Relaxed point defects in TiNb7N12 (Pm)

Each is one defect in a periodic cell, named by the atoms that it adds and removes. Nearby atoms may have rearranged, and its site needn't be the most stable one. Unless it was free, the lattice is the bulk crystal's, which may come from another functional.

One N vacancy (N47Nb28Ti4), relaxed in r2SCAN:
79
Lattice="0.0387 5.9703 -8.045 -0.0387 5.9703 8.045 8.2198 -5.9703 -0.0251" pbc="T T T"
Nb 3.99 2.99 -6.56
N 6.013 0 -5.632
N 5.973 2.992 -5.578
Ti 8.087 0 -5.54
N 3.825 4.531 -5.071
N 3.77 1.484 -5.044
N 0.994 4.469 -4.457
N 0.994 7.472 -4.457
Nb 2.522 2.975 -4.066
Nb 5.736 1.477 -4.023
Nb 5.666 4.404 -3.956
Nb 2.501 5.97 -4.029
N 7.263 0 -3.662
N 7.271 2.973 -3.649
N 4.478 0 -3.016
N 4.492 2.947 -2.992
N 4.468 5.97 -2.998
Nb 0.212 4.503 -2.548
N 2.299 4.456 -2.463
Nb 0.212 7.438 -2.548
N 2.299 7.484 -2.463
N 2.258 1.496 -2.431
N 6.406 -1.484 -1.67
N 6.406 1.484 -1.67
N 6.37 4.495 -1.691
Nb 4.285 -1.469 -1.468
Nb 4.285 1.469 -1.468
Nb 4.272 4.46 -1.484
Nb 4.272 7.481 -1.484
N 0.376 2.983 -1.019
N 0.429 5.97 -1.016
N 0.376 8.958 -1.019
N 3.051 0 -0.436
N 3.105 2.99 -0.395
N 3.123 5.97 -0.393
N 3.105 8.95 -0.395
Nb 6.598 0 -0.201
Nb 6.62 -2.978 -0.074
Nb 6.62 2.978 -0.074
Nb 1.554 1.501 0.039
Nb 6.658 5.97 -0.006
Nb 1.554 10.44 0.039
Nb 1.595 4.463 0.067
Nb 1.595 7.477 0.067
N 5.13 4.481 0.388
N 5.13 7.46 0.388
N 5.146 -1.443 0.475
N 5.146 1.443 0.475
N 7.83 -4.467 1.034
N 7.83 4.467 1.034
N 7.788 -1.466 1.06
N 7.788 1.466 1.06
Nb 3.856 0 1.428
Nb 3.951 2.98 1.485
Nb 3.977 5.97 1.507
N 1.819 0 1.627
N 1.862 5.97 1.625
N 1.847 2.989 1.652
N 1.847 8.952 1.652
Ti 0.082 5.97 2.337
Ti 8.024 -2.986 2.506
N 5.934 2.978 2.467
Ti 8.024 2.986 2.506
N 3.786 1.439 2.974
N 3.731 4.486 3.001
N 0.963 4.479 3.594
N 0.963 7.462 3.594
N 7.03 0 4.031
Nb 2.484 2.995 3.979
Nb 5.697 4.493 4.022
Nb 5.627 1.566 4.089
Nb 2.467 5.97 4.066
N 7.232 2.997 4.396
N 4.454 3.023 5.053
Nb 0.119 4.487 5.467
Nb 0.119 7.453 5.467
N 2.219 4.474 5.614
N 6.331 1.475 6.354
N 0.303 5.97 7.024
